Relaxed crystal structures

MoNi6Si (Cmmm), relaxed in r2SCAN:
{"group": "Cmmm", "cell": {"a": 7.096, "b": 4.985, "c": 4.977}, "sites": [["Mo", "2a", 0, 0, 0], ["Si", "2c", 0.5, 0, 0.5], ["Ni", "2b", 0.5, 0, 0], ["Ni", "2d", 0, 0, 0.5], ["Ni", "8m", 0.25, 0.25, 0.2563]]}

MoCoNi2 (I4/mmm), relaxed in r2SCAN:
{"group": "I4/mmm", "cell": {"a": 3.532, "c": 7.426}, "sites": [["Mo", "2a", 0, 0, 0], ["Co", "2b", 0, 0, 0.5], ["Ni", "4d", 0, 0.5, 0.25]]}

Fe2Ni5Si (P4/mmm), relaxed in r2SCAN:
{"group": "P4/mmm", "cell": {"a": 3.529, "c": 6.962}, "sites": [["Si", "1a", 0, 0, 0], ["Ni", "1c", 0.5, 0.5, 0], ["Ni", "4i", 0, 0.5, 0.2435], ["Fe", "1b", 0, 0, 0.5], ["Fe", "1d", 0.5, 0.5, 0.5]]}
